Relaxed point defects in MgAlScO4 (C2/m)

Each is one defect in a periodic cell, named by the atoms that it adds and removes. Nearby atoms may have rearranged, and its site needn't be the most stable one. Unless it was free, the lattice is the bulk crystal's, which may come from another functional.

One interstitial Sc atom (Al12Mg12O48Sc13, charge +3), loosely relaxed in r2SCAN:
85
Lattice="0 -9.7004 0 7.6629 -4.8502 5.6528 -1.1921 0 11.2307" pbc="T T T"
O 0.641 -1.618 0.811
O 1.313 -8.086 1.015
O 1.311 -4.849 1.014
Mg 0.967 -9.755 1.956
Mg 1.052 -6.468 2.043
Mg 0.967 -3.181 1.956
O 2.919 -9.882 2.239
O 2.919 -3.057 2.24
O 3.111 -6.467 2.34
O 4.774 -11.318 3.562
O 0.537 -9.696 3.917
O 0.538 -3.243 3.916
O 0.701 -6.469 4.032
Sc 3.569 -9.747 4.205
Sc 3.568 -3.188 4.206
Sc 3.171 -6.472 4.434
Al 0.62 -1.619 4.791
Al 0.543 -8.126 4.897
Al 0.544 -4.813 4.896
O 2.422 -11.319 5.055
O 2.38 -8.179 5.174
O 2.381 -4.762 5.172
O 4.518 -6.469 6.141
O 4.496 -9.763 6.183
O 4.496 -3.174 6.182
Al 6.373 -6.469 6.275
Al 6.23 -12.887 6.439
Al 6.231 -9.752 6.439
O 0.15 -1.617 6.531
O 0.029 -8.084 6.637
O 0.03 -4.852 6.636
Sc 3.261 -11.319 7.035
Sc 3.428 -8.109 7.089
Sc 3.427 -4.829 7.087
O 6.516 -8.149 7.209
O 6.515 -4.79 7.209
O 6.637 -11.32 7.315
Mg 0.37 -9.711 7.647
Mg 0.465 -6.468 7.626
Mg 0.37 -3.225 7.647
O 2.294 -9.693 7.848
O 2.379 -6.469 7.812
O 2.294 -3.246 7.848
O 4.155 -11.319 8.956
O 4.198 -8.109 8.986
O 4.196 -4.829 8.986
Mg 6.111 -8.107 9.191
Mg 6.11 -4.834 9.191
Mg 6.056 -11.32 9.26
O -0.036 -6.468 9.517
O -0.042 -9.71 9.612
O -0.042 -3.226 9.611
Sc 3.118 -9.711 9.783
Sc 3.177 -6.471 9.775
Sc 3.117 -3.226 9.784
O 6.284 -6.471 10.219
O 6.281 -12.933 10.303
O 6.281 -9.708 10.303
Al 0.112 -8.051 10.455
O 1.945 -8.068 10.477
Al 0.112 -4.885 10.454
O 1.946 -4.872 10.474
Al 0.216 -1.618 10.451
O 1.983 -11.318 10.7
O 3.922 -9.585 11.786
O 3.973 -6.469 11.83
O 3.922 -3.352 11.786
Al 5.926 -6.469 11.931
Al 5.75 -12.971 12.043
Al 5.75 -9.666 12.043
Sc 2.346 -8.251 12.488
Sc 2.345 -4.685 12.485
Sc 3.11 -11.319 12.733
O 5.626 -11.319 12.908
O 5.828 -7.998 12.997
O 5.826 -4.941 12.997
Sc 4.147 -6.467 13.854
O 3.523 -8.154 14.695
O 3.524 -4.782 14.695
Mg 5.524 -11.319 14.933
Mg 5.592 -8.264 15.006
Mg 5.595 -4.673 15.006
O 5.456 -6.469 15.705
O 5.832 -12.855 16.111
O 5.831 -9.783 16.11

One interstitial Sc atom (Al12Mg12O48Sc13, charge +2, atomic moments summing to 0.9 μB), relaxed in r2SCAN:
85
Lattice="0 -9.7004 0 7.6629 -4.8502 5.6528 -1.1921 0 11.2307" pbc="T T T"
O 0.645 -1.618 0.822
O 1.309 -8.085 1.016
O 1.308 -4.85 1.016
Mg 0.969 -9.748 1.961
Mg 1.069 -6.468 2.049
Mg 0.968 -3.188 1.962
O 2.908 -9.88 2.227
O 2.908 -3.058 2.229
O 4.764 -11.318 3.561
O 0.54 -9.697 3.922
O 0.539 -3.241 3.922
O 0.648 -6.469 4.009
Sc 3.558 -9.731 4.201
Sc 3.559 -3.206 4.201
Sc 3.353 -6.47 4.396
Al 0.615 -1.619 4.803
Al 0.567 -8.111 4.892
Al 0.567 -4.828 4.892
O 2.412 -11.32 5.077
O 2.387 -8.174 5.17
O 2.388 -4.766 5.169
O 4.497 -9.758 6.192
O 4.552 -6.469 6.202
O 4.498 -3.179 6.192
Al 6.388 -6.469 6.294
Al 6.231 -12.889 6.446
Al 6.23 -9.751 6.446
O 0.124 -1.617 6.538
O 0.036 -8.08 6.632
O 0.037 -4.857 6.631
Sc 3.266 -11.319 7.037
Sc 3.396 -8.103 7.075
Sc 3.396 -4.836 7.074
O 6.532 -8.155 7.221
O 6.532 -4.784 7.221
O 6.63 -11.32 7.309
Mg 0.357 -9.71 7.643
Mg 0.447 -6.468 7.629
Mg 0.356 -3.226 7.642
O 2.282 -9.699 7.848
O 2.358 -6.469 7.816
O 2.281 -3.239 7.848
O 4.168 -11.319 8.96
O 4.194 -8.113 8.98
O 4.194 -4.824 8.98
Mg 6.108 -8.11 9.198
Mg 6.108 -4.831 9.198
Mg 6.079 -11.32 9.264
O -0.041 -6.468 9.524
O -0.052 -9.709 9.609
O -0.052 -3.227 9.609
Sc 3.116 -9.716 9.777
Sc 3.182 -6.469 9.781
Sc 3.116 -3.222 9.776
O 6.281 -6.471 10.223
O 6.28 -12.937 10.31
O 6.28 -9.705 10.31
Al 0.199 -1.618 10.448
Al 0.109 -8.054 10.461
O 1.941 -8.075 10.472
Al 0.109 -4.883 10.46
O 1.941 -4.863 10.471
O 1.968 -11.319 10.688
O 3.926 -9.604 11.775
O 3.965 -6.469 11.786
O 3.926 -3.332 11.774
Al 5.885 -6.469 11.937
Al 5.753 -12.971 12.045
Al 5.753 -9.667 12.045
Sc 2.373 -8.246 12.488
Sc 2.372 -4.69 12.488
Sc 3.091 -11.319 12.748
O 5.636 -11.319 12.912
O 5.828 -8.016 12.995
O 5.826 -4.923 12.995
O 1.922 -6.468 13.522
Sc 4.126 -6.467 13.867
O 3.545 -8.233 14.678
O 3.548 -4.702 14.679
Mg 5.507 -11.319 14.938
Mg 5.574 -8.275 15.005
Mg 5.576 -4.662 15.005
O 5.457 -6.469 15.722
O 5.831 -12.852 16.117
O 5.83 -9.786 16.116

One interstitial Al atom (Al13Mg12O48Sc12, charge +3), loosely relaxed in r2SCAN:
85
Lattice="0 -9.7004 0 7.6629 -4.8502 5.6528 -1.1921 0 11.2307" pbc="T T T"
O 1.032 -7.86 0.902
O 1.028 -5.073 0.905
O 0.802 -1.617 1.005
Mg 1.077 -9.622 1.954
Mg 1.077 -3.313 1.953
Mg 0.76 -6.468 2.218
O 4.671 -11.319 3.464
O 4.726 -8.071 3.537
O 4.725 -4.864 3.537
O 0.632 -9.679 3.933
O 0.632 -3.257 3.933
O 0.657 -6.469 4.076
Sc 3.524 -9.712 4.201
Sc 3.521 -3.224 4.201
Sc 3.579 -6.468 4.253
Al 0.615 -1.618 4.809
Al 0.637 -8.094 4.903
Al 0.637 -4.843 4.903
O 2.426 -11.319 5.105
O 2.473 -8.084 5.131
O 2.472 -4.854 5.131
O 4.516 -9.734 6.164
O 4.639 -6.468 6.204
O 4.513 -3.201 6.164
Al 6.265 -12.908 6.389
Al 6.269 -9.729 6.389
Al 6.484 -6.468 6.422
O 0.134 -8.1 6.631
O 0.134 -4.834 6.631
O 0.09 -1.617 6.56
Sc 3.428 -8.093 7.042
Sc 3.426 -4.844 7.041
Sc 3.35 -11.317 7.054
O 6.596 -8.175 7.245
O 6.596 -4.76 7.245
O 6.47 -11.32 7.327
Mg 0.408 -9.721 7.617
Mg 0.451 -6.468 7.648
Mg 0.408 -3.214 7.618
O 2.319 -9.688 7.838
O 2.319 -3.248 7.838
O 2.395 -6.469 7.858
O 4.198 -8.161 9.01
O 4.197 -4.775 9.011
O 4.049 -11.319 9.057
Mg 6.146 -8.131 9.212
Mg 6.146 -4.806 9.212
Mg 5.943 -11.319 9.311
O 0.013 -9.712 9.562
O -0.034 -6.47 9.611
O 0.013 -3.224 9.562
Sc 3.341 -6.469 9.732
Sc 2.991 -9.702 9.814
Sc 2.992 -3.233 9.814
O 6.301 -6.469 10.23
O 6.354 -12.922 10.3
O 6.355 -9.717 10.3
Al -0.075 -8.14 10.365
Al -0.07 -4.797 10.366
Al 0.051 -1.618 10.492
O 1.871 -11.319 10.705
O 1.907 -7.877 10.731
O 1.901 -5.063 10.729
O 4.026 -9.76 11.73
Al 1.191 -6.471 11.664
O 4.025 -3.176 11.731
O 4.037 -6.466 11.758
Al 5.861 -12.906 12.028
Al 5.862 -9.731 12.028
Al 5.855 -6.467 11.992
Sc 2.839 -11.318 12.663
Sc 3.222 -8.174 12.773
Sc 3.218 -4.763 12.774
O 5.755 -8.095 12.925
O 5.756 -4.841 12.926
O 5.877 -11.319 12.955
O 1.827 -6.47 13.309
O 1.832 -9.636 13.397
O 1.831 -3.299 13.397
Mg 5.403 -11.319 14.874
Mg 5.463 -8.06 14.908
Mg 5.461 -4.878 14.908
O 5.778 -6.469 15.934
O 5.719 -12.947 15.957
O 5.721 -9.692 15.956

One interstitial Al atom (Al13Mg12O48Sc12, charge +2, atomic moments summing to 0.8 μB), loosely relaxed in r2SCAN:
85
Lattice="0 -9.7004 0 7.6629 -4.8502 5.6528 -1.1921 0 11.2307" pbc="T T T"
O 1.037 -7.852 0.9
O 1.037 -5.082 0.903
O 0.795 -1.616 1.007
Mg 1.085 -9.619 1.953
Mg 1.079 -3.313 1.954
Mg 0.779 -6.47 2.235
O 4.682 -11.313 3.467
O 4.744 -8.102 3.56
O 4.739 -4.819 3.578
O 0.623 -9.682 3.922
O 0.619 -3.257 3.924
O 0.616 -6.469 4.087
Sc 3.525 -9.709 4.198
Sc 3.626 -6.467 4.241
Sc 3.536 -3.224 4.197
Al 0.617 -1.619 4.799
Al 0.637 -8.103 4.903
Al 0.636 -4.836 4.901
O 2.414 -11.319 5.103
O 2.457 -8.101 5.133
O 2.46 -4.846 5.123
O 4.522 -9.734 6.169
O 4.659 -6.465 6.241
O 4.52 -3.198 6.177
Al 6.267 -12.901 6.394
Al 6.27 -9.735 6.394
Al 6.486 -6.465 6.427
O 0.126 -8.099 6.63
O 0.128 -4.836 6.629
O 0.087 -1.618 6.552
Sc 3.423 -8.086 7.028
Sc 3.417 -4.846 7.032
Sc 3.341 -11.318 7.054
O 6.604 -8.181 7.243
O 6.605 -4.752 7.245
O 6.479 -11.319 7.333
Mg 0.398 -9.722 7.612
Mg 0.439 -6.468 7.643
Mg 0.401 -3.214 7.612
O 2.305 -9.693 7.842
O 2.377 -6.469 7.846
O 2.308 -3.249 7.832
O 4.197 -8.163 9.016
O 4.197 -4.776 9.014
O 4.065 -11.313 9.053
Mg 6.141 -8.13 9.209
Mg 6.142 -4.809 9.208
Mg 5.96 -11.321 9.319
O 0.01 -9.712 9.561
O -0.047 -6.469 9.6
O 0.009 -3.221 9.561
Sc 3.327 -6.471 9.724
Sc 3.007 -9.71 9.811
Sc 3 -3.236 9.821
O 6.312 -6.47 10.222
O 6.353 -12.934 10.304
O 6.35 -9.708 10.306
Al -0.071 -8.138 10.363
Al -0.068 -4.798 10.362
Al 0.054 -1.616 10.496
O 1.867 -11.32 10.705
O 1.889 -7.877 10.713
O 1.883 -5.063 10.703
O 4.033 -9.751 11.73
Al 1.213 -6.467 11.669
O 4.056 -6.474 11.725
O 4.039 -3.169 11.723
Al 5.855 -12.91 12.031
Al 5.856 -9.727 12.031
Al 5.857 -6.469 11.983
Sc 2.852 -11.324 12.667
Sc 3.205 -8.157 12.782
Sc 3.193 -4.784 12.777
O 5.764 -8.091 12.931
O 5.767 -4.849 12.928
O 5.88 -11.317 12.959
O 1.79 -6.485 13.325
O 1.828 -9.647 13.385
O 1.816 -3.286 13.394
Mg 5.407 -11.319 14.878
Mg 5.471 -8.062 14.913
Mg 5.462 -4.87 14.909
O 5.783 -6.466 15.936
O 5.724 -12.943 15.963
O 5.726 -9.694 15.962

O in place of one Mg atom (Al12Mg11O49Sc12, charge +2), loosely relaxed in r2SCAN:
84
Lattice="0 -9.7004 0 7.6629 -4.8502 5.6528 -1.1921 0 11.2307" pbc="T T T"
O 0.665 -8.089 0.917
O 0.757 -4.83 0.995
O 0.981 -1.368 1.13
O 1.431 -9.931 1.889
Mg 0.976 -6.503 2.014
Mg 1.025 -3.226 2.073
O 2.921 -6.513 2.154
O 0.645 -6.467 3.981
O 0.61 -3.235 3.99
O 0.498 -9.73 4.093
Sc 3.456 -6.484 4.177
Sc 3.582 -3.236 4.209
Sc 3.714 -9.706 4.368
Al 0.621 -8.09 4.865
Al 0.624 -4.852 4.88
Al 0.645 -1.639 4.887
O 2.484 -11.289 5.087
O 2.447 -8.151 5.085
O 2.464 -4.834 5.119
O 4.483 -6.553 6.082
O 4.561 -3.172 6.119
O 4.618 -9.668 6.222
Al 6.39 -12.958 6.39
Al 6.47 -9.677 6.425
Al 6.218 -6.447 6.405
O 0.135 -8.061 6.603
O 0.094 -4.862 6.604
O 0.142 -1.66 6.604
Sc 3.424 -11.336 7.08
Sc 3.352 -8.085 7.07
Sc 3.545 -4.845 7.055
O 6.227 -4.872 7.225
O 6.492 -11.326 7.295
O 6.574 -7.987 7.285
Mg 0.378 -9.711 7.606
Mg 0.419 -6.455 7.639
Mg 0.418 -3.263 7.644
O 2.318 -9.721 7.829
O 2.351 -6.44 7.816
O 2.362 -3.263 7.805
O 4.11 -8.09 9.034
O 4.114 -11.327 9.058
O 4.131 -4.86 9.072
Mg 6.055 -8.081 9.248
Mg 6.11 -4.865 9.215
Mg 6.052 -11.322 9.251
O 0.02 -9.692 9.566
O -0.02 -6.462 9.572
O 0.024 -3.211 9.602
Sc 3.009 -9.703 9.815
Sc 3.014 -6.453 9.795
Sc 3.004 -3.272 9.791
O 6.319 -12.939 10.286
O 6.311 -9.704 10.285
O 6.279 -6.48 10.304
Al 0.049 -8.084 10.442
Al 0.123 -1.574 10.421
Al 0.044 -4.848 10.483
O 1.915 -11.329 10.736
O 1.876 -8.089 10.739
O 1.874 -4.866 10.705
O 4.016 -3.324 11.748
O 3.969 -9.689 11.787
O 3.994 -6.457 11.778
Al 5.854 -12.969 12.025
Al 5.826 -9.699 12.024
Al 5.844 -6.474 12.038
Sc 3.083 -11.439 12.614
Sc 2.966 -8.001 12.609
Sc 2.818 -4.872 12.664
O 5.761 -11.338 12.895
O 5.817 -8.083 12.943
O 5.891 -4.873 12.946
O 1.582 -9.872 13.265
O 1.783 -3.212 13.408
O 3.498 -11.259 14.649
O 3.469 -8.131 14.639
O 3.493 -4.901 14.683
Mg 5.463 -11.302 14.872
Mg 5.445 -8.06 14.901
Mg 5.446 -4.878 14.893
O 5.699 -12.935 15.888
O 5.718 -9.681 15.919
O 5.837 -6.471 16.056

O in place of one Mg atom (Al12Mg11O49Sc12, charge -2), loosely relaxed in r2SCAN:
84
Lattice="0 -9.7004 0 7.6629 -4.8502 5.6528 -1.1921 0 11.2307" pbc="T T T"
O 0.658 -8.033 0.908
O 0.569 -1.617 0.881
O 0.744 -4.797 1.002
Mg 0.969 -6.495 1.999
Mg 0.994 -3.156 2.103
O 2.914 -6.443 2.175
O 2.947 -3.221 2.183
O 0.667 -1.174 2.344
O 4.651 -8.078 3.446
O 4.671 -11.279 3.461
O 0.64 -6.457 3.983
O 0.598 -3.319 4.044
Sc 3.357 -9.693 4.119
Sc 3.553 -6.462 4.194
Sc 3.617 -3.223 4.207
O 0.7 -9.681 4.296
Al 0.648 -8.044 4.923
Al 0.682 -4.883 4.913
Al 0.651 -1.662 4.875
O 2.475 -11.396 5.126
O 2.474 -8.007 5.167
O 2.52 -4.849 5.152
O 4.564 -9.701 6.145
O 4.578 -6.539 6.068
O 4.604 -3.109 6.091
Al 6.469 -12.915 6.357
Al 6.397 -9.679 6.405
Al 6.37 -6.453 6.358
O 0.13 -7.998 6.646
O 0.144 -4.877 6.625
O 0.157 -1.67 6.626
Sc 3.469 -11.304 7.03
Sc 3.51 -8.086 7.042
Sc 3.742 -4.827 7.083
O 6.115 -4.824 7.146
O 6.448 -11.281 7.311
O 6.4 -8.076 7.296
Mg 0.401 -9.689 7.576
Mg 0.476 -3.268 7.649
Mg 0.528 -6.435 7.689
O 2.342 -9.68 7.798
O 2.462 -6.416 7.839
O 2.427 -3.283 7.822
O 4.112 -11.299 9.063
O 4.15 -8.107 9.074
Mg 6.396 -4.894 9.127
O 4.239 -4.835 9.124
Mg 6.05 -11.326 9.25
Mg 6.1 -8.111 9.265
O 0.011 -9.68 9.54
O -0.023 -6.433 9.575
O 0.022 -3.223 9.58
Sc 2.984 -9.685 9.815
Sc 3.118 -6.447 9.828
Sc 3.067 -3.247 9.82
O 6.354 -12.937 10.277
O 6.324 -9.739 10.31
O 6.345 -6.489 10.29
Al 0.06 -1.577 10.419
Al 0.029 -8.07 10.476
Al 0.039 -4.83 10.498
O 1.862 -11.312 10.715
O 1.875 -8.048 10.669
O 1.889 -4.855 10.691
O 3.989 -9.668 11.726
O 4.015 -6.451 11.795
O 4.004 -3.253 11.767
Al 5.832 -12.922 12.005
Al 5.814 -9.705 12.019
Al 5.848 -6.479 12.013
Sc 2.877 -11.274 12.685
Sc 2.802 -8.091 12.661
Sc 2.832 -4.841 12.657
O 5.779 -11.304 12.906
O 5.857 -8.101 12.919
O 5.913 -4.85 12.888
O 1.845 -9.685 13.368
O 3.515 -4.857 14.647
Mg 5.396 -8.093 14.85
Mg 5.455 -4.847 14.823
Mg 5.43 -11.284 14.858
O 5.688 -12.928 15.823
O 5.727 -6.471 15.848
O 5.724 -9.677 15.917

O in place of one Mg atom (Al12Mg11O49Sc12, charge -4), loosely relaxed in r2SCAN:
84
Lattice="0 -9.7004 0 7.6629 -4.8502 5.6528 -1.1921 0 11.2307" pbc="T T T"
O 0.721 -8.006 0.78
O 0.717 -1.725 0.864
O 0.785 -4.909 0.974
Mg 0.933 -3.233 2.023
Mg 0.939 -6.662 2.108
O 2.837 -3.253 2.299
O -0.234 -7.919 3.186
O 4.674 -8.083 3.459
O 0.594 -3.261 4.009
Sc 3.445 -9.722 4.145
O 1.162 -6.264 4.137
Sc 3.418 -6.456 4.205
Sc 3.702 -3.23 4.247
O 0.734 -9.836 4.314
Al 0.79 -8.075 4.645
Al 0.782 -4.781 4.969
Al 0.686 -1.717 4.965
O 2.534 -8.127 5.145
O 2.535 -11.448 5.201
O 2.613 -4.672 5.306
O 4.599 -9.652 6.073
O 4.626 -6.58 6.051
O 4.713 -3.189 6.107
O 0.026 -8.027 6.333
Al 6.507 -6.491 6.339
Al 6.577 -12.963 6.427
Al 6.426 -9.689 6.355
O 0.161 -4.774 6.65
O 0.137 -1.763 6.68
Sc 3.649 -11.319 7.037
Sc 3.526 -8.099 7.024
Sc 3.822 -4.868 7.068
O 6.33 -11.236 7.191
O 6.238 -4.927 7.161
O 6.472 -8.117 7.31
Mg 0.394 -9.687 7.461
Mg 0.431 -6.484 7.529
O 2.339 -9.701 7.716
Mg 0.722 -3.273 7.727
O 2.387 -6.494 7.759
O 2.623 -3.272 7.906
O 4.142 -11.182 9.029
O 4.141 -8.142 9.059
O 4.246 -5.029 9.057
Mg 6.055 -11.459 9.205
Mg 6.381 -4.749 9.195
Mg 6.083 -8.148 9.283
O 0.111 -9.721 9.49
O 0.034 -6.472 9.495
O -0.024 -3.274 9.523
Sc 2.893 -9.731 9.767
Sc 3.033 -6.482 9.779
Sc 3.439 -3.278 9.918
O 6.424 -9.837 10.285
O 6.34 -6.502 10.301
O 5.518 -12.981 10.363
Al 0.069 -8.104 10.389
Al 0.061 -1.645 10.423
Al 0.07 -4.877 10.456
O 1.902 -11.41 10.654
O 1.904 -8.079 10.658
O 1.915 -4.833 10.654
O 3.969 -9.804 11.699
O 3.973 -6.396 11.77
Al 5.802 -9.741 11.981
Al 5.8 -6.496 11.997
Al 5.718 -12.936 12.078
O 3.867 -3.252 12.134
Sc 2.649 -11.315 12.672
Sc 2.915 -8.127 12.68
Sc 2.678 -4.874 12.672
O 5.667 -8.128 12.836
O 5.901 -11.305 12.931
O 5.939 -4.877 12.908
O 1.791 -9.659 13.41
O 1.73 -6.556 13.376
O 3.453 -4.919 14.649
O 3.493 -11.283 14.659
Mg 5.441 -8.107 14.81
Mg 5.383 -4.885 14.805
Mg 5.431 -11.319 14.851
O 5.693 -12.98 15.781
O 5.738 -6.473 15.798
O 5.756 -9.705 15.875

O in place of one Mg atom (Al12Mg11O49Sc12, charge +1, atomic moments summing to 0.9 μB), loosely relaxed in r2SCAN:
84
Lattice="0 -9.7004 0 7.6629 -4.8502 5.6528 -1.1921 0 11.2307" pbc="T T T"
O 0.67 -8.047 0.908
O 0.757 -4.824 0.989
O 0.969 -1.436 1.069
O 1.409 -9.972 1.833
O 2.764 -9.894 2.038
Mg 0.967 -6.489 2.02
Mg 1.031 -3.227 2.072
O 2.911 -6.5 2.159
O 4.685 -4.909 3.457
O 0.651 -6.458 3.987
O 0.612 -3.238 3.986
O 0.549 -9.714 4.128
Sc 3.452 -6.483 4.183
Sc 3.591 -3.235 4.215
Sc 3.605 -9.715 4.342
Al 0.61 -8.095 4.871
Al 0.63 -4.847 4.885
Al 0.632 -1.62 4.886
O 2.483 -11.33 5.125
O 2.446 -8.114 5.125
O 2.474 -4.831 5.131
O 4.498 -6.544 6.084
O 4.582 -3.175 6.124
O 4.597 -9.666 6.189
Al 6.422 -12.951 6.387
Al 6.451 -9.676 6.417
Al 6.24 -6.444 6.398
O 0.125 -8.049 6.62
O 0.096 -4.864 6.608
O 0.138 -1.663 6.616
Sc 3.448 -11.337 7.079
Sc 3.367 -8.084 7.072
Sc 3.585 -4.84 7.071
O 6.248 -4.873 7.227
O 6.473 -11.304 7.302
O 6.557 -7.997 7.281
Mg 0.38 -9.71 7.6
Mg 0.44 -6.449 7.645
Mg 0.43 -3.264 7.644
O 2.32 -9.719 7.82
O 2.37 -6.429 7.828
O 2.378 -3.272 7.812
O 4.119 -8.1 9.035
O 4.11 -11.318 9.065
O 4.168 -4.856 9.087
Mg 6.061 -8.082 9.249
Mg 6.178 -4.859 9.237
Mg 6.046 -11.313 9.254
O 0.023 -9.696 9.564
O -0.027 -6.455 9.564
O 0.033 -3.218 9.597
Sc 2.998 -9.702 9.809
Sc 3.05 -6.454 9.8
Sc 3.021 -3.27 9.795
O 6.317 -12.909 10.294
O 6.311 -9.7 10.293
O 6.289 -6.499 10.309
Al 0.039 -8.078 10.439
Al 0.122 -1.584 10.412
Al 0.046 -4.848 10.48
O 1.92 -11.333 10.726
O 1.873 -8.077 10.718
O 1.882 -4.873 10.701
O 3.96 -9.68 11.784
O 3.988 -6.47 11.793
O 4.01 -3.323 11.756
Al 5.851 -12.958 12.022
Al 5.818 -9.696 12.026
Al 5.844 -6.485 12.034
Sc 3.075 -11.431 12.622
Sc 2.917 -8.012 12.604
Sc 2.821 -4.875 12.673
O 5.737 -11.329 12.897
O 5.818 -8.091 12.949
O 5.884 -4.873 12.935
O 1.788 -3.221 13.415
O 3.431 -8.152 14.633
O 3.484 -11.249 14.657
Mg 5.451 -11.297 14.874
Mg 5.407 -8.073 14.892
Mg 5.445 -4.88 14.883
O 5.692 -12.94 15.867
O 5.723 -9.678 15.918
O 5.819 -6.483 16.025

O in place of one Mg atom (Al12Mg11O49Sc12, charge -1, atomic moments summing to 0.9 μB), loosely relaxed in r2SCAN:
84
Lattice="0 -9.7004 0 7.6629 -4.8502 5.6528 -1.1921 0 11.2307" pbc="T T T"
O 0.675 -8.04 0.914
O 0.668 -1.593 0.863
O 0.747 -4.808 0.996
Mg 0.966 -6.5 2
Mg 1.035 -3.185 2.071
O 1.105 -1.018 2.123
O 2.91 -6.448 2.173
O 4.632 -8.099 3.427
O 4.692 -11.283 3.472
O 0.634 -6.447 3.979
O 0.591 -3.259 4.001
O 0.616 -9.683 4.224
Sc 3.434 -9.7 4.18
Sc 3.515 -6.465 4.189
Sc 3.634 -3.231 4.223
Al 0.624 -8.053 4.901
Al 0.659 -4.853 4.886
Al 0.64 -1.629 4.887
O 2.477 -11.369 5.131
O 2.498 -4.83 5.136
O 2.455 -8.042 5.153
O 4.554 -6.527 6.075
O 4.617 -3.159 6.125
O 4.582 -9.674 6.159
Al 6.488 -12.941 6.391
Al 6.422 -9.671 6.412
Al 6.334 -6.448 6.361
O 0.122 -8.011 6.637
O 0.132 -4.871 6.605
O 0.142 -1.659 6.621
Sc 3.493 -11.313 7.047
Sc 3.456 -8.084 7.045
Sc 3.676 -4.833 7.088
O 6.204 -4.867 7.225
O 6.445 -11.282 7.313
O 6.471 -8.033 7.297
Mg 0.401 -9.688 7.574
Mg 0.462 -3.266 7.631
Mg 0.491 -6.435 7.67
O 2.341 -9.698 7.801
O 2.425 -6.418 7.836
O 2.414 -3.269 7.815
O 4.106 -11.303 9.07
O 4.134 -8.1 9.053
O 4.194 -4.834 9.123
Mg 6.231 -4.844 9.227
Mg 6.045 -11.303 9.253
Mg 6.077 -8.092 9.257
O 0.002 -9.69 9.525
O -0.029 -6.447 9.57
O 0.051 -3.233 9.569
Sc 2.994 -9.688 9.816
Sc 3.079 -6.456 9.827
Sc 3.024 -3.245 9.822
O 6.325 -12.897 10.295
O 6.315 -9.707 10.302
O 6.312 -6.486 10.295
Al 0.088 -1.589 10.366
Al 0.017 -8.081 10.473
Al 0.041 -4.842 10.489
O 1.874 -11.309 10.724
O 1.865 -8.064 10.672
O 1.884 -4.867 10.705
O 3.976 -9.663 11.75
O 3.993 -6.484 11.798
O 3.998 -3.259 11.766
Al 5.829 -12.918 12.02
Al 5.812 -9.695 12.022
Al 5.833 -6.485 12.023
Sc 2.773 -8.081 12.642
Sc 2.945 -11.318 12.688
Sc 2.855 -4.856 12.666
O 5.764 -11.3 12.912
O 5.86 -8.096 12.932
O 5.882 -4.854 12.893
O 1.797 -9.738 13.397
O 1.785 -3.234 13.424
O 3.515 -4.884 14.669
Mg 5.458 -4.866 14.839
Mg 5.452 -11.296 14.878
Mg 5.379 -8.1 14.85
O 5.686 -12.949 15.846
O 5.732 -9.673 15.918
O 5.752 -6.496 15.89

O in place of one Mg atom (Al12Mg11O49Sc12, charge -3, atomic moments summing to 0.9 μB), loosely relaxed in r2SCAN:
84
Lattice="0 -9.7004 0 7.6629 -4.8502 5.6528 -1.1921 0 11.2307" pbc="T T T"
O 0.721 -1.706 0.84
O 0.688 -7.986 0.88
O 0.733 -4.796 0.982
Mg 0.978 -6.471 2.004
Mg 0.984 -3.136 2.08
O 2.918 -6.432 2.213
O 2.929 -3.227 2.179
O -0.264 -1.578 2.773
O 4.634 -11.277 3.424
O 4.647 -8.111 3.429
O 0.617 -6.451 3.985
Sc 3.264 -9.686 4.143
O 0.668 -3.369 4.065
Sc 3.666 -6.454 4.23
Sc 3.58 -3.217 4.195
O 0.837 -9.611 4.303
Al 0.603 -1.626 4.786
Al 0.716 -4.901 4.929
Al 0.692 -8.009 4.951
O 2.442 -11.415 5.098
O 2.531 -7.931 5.212
O 2.556 -4.886 5.175
O 4.524 -9.788 6.035
O 4.669 -6.477 6.103
O 4.594 -3.08 6.054
Al 6.482 -12.869 6.327
Al 6.366 -9.743 6.337
Al 6.539 -6.432 6.486
O 0.159 -4.897 6.626
O 0.182 -1.643 6.614
O 0.141 -7.983 6.659
Sc 3.425 -11.311 6.998
Sc 3.711 -8.084 7.044
Sc 3.792 -4.819 7.065
O 6.148 -4.716 7.125
O 6.215 -8.205 7.189
O 6.449 -11.285 7.301
Mg 0.446 -9.674 7.574
Mg 0.469 -3.262 7.619
Mg 0.608 -6.436 7.691
O 2.393 -9.644 7.793
O 2.537 -6.433 7.841
O 2.428 -3.291 7.813
O 4.136 -11.305 9.04
O 4.197 -8.091 9.108
Mg 6.313 -4.871 9.135
O 4.255 -4.826 9.127
Mg 6.163 -8.062 9.212
Mg 6.076 -11.314 9.252
O 0.016 -9.678 9.53
O 0.025 -3.237 9.548
O 0.024 -6.431 9.555
Sc 3.026 -9.679 9.8
Sc 3.146 -6.45 9.832
Sc 3.063 -3.235 9.81
O 6.37 -12.94 10.29
O 6.314 -9.706 10.309
O 6.302 -6.472 10.373
Al 0.047 -1.598 10.41
Al 0.046 -8.061 10.45
Al 0.046 -4.83 10.481
O 1.89 -11.307 10.643
O 1.893 -8.049 10.655
O 1.901 -4.853 10.694
O 3.972 -9.658 11.758
O 4.005 -6.459 11.847
O 3.998 -3.246 11.765
Al 5.834 -12.917 12.01
Al 5.81 -9.695 12.017
Al 5.844 -6.473 12.077
Sc 2.809 -11.268 12.674
Sc 2.746 -8.101 12.672
Sc 2.835 -4.838 12.663
O 5.772 -11.299 12.88
O 5.892 -8.101 12.94
O 5.914 -4.834 12.907
O 1.752 -9.699 13.369
O 3.531 -4.822 14.637
Mg 5.39 -11.283 14.804
Mg 5.469 -4.833 14.845
Mg 5.396 -8.086 14.872
O 5.706 -12.89 15.799
O 5.7 -6.452 15.846
O 5.734 -9.711 15.872
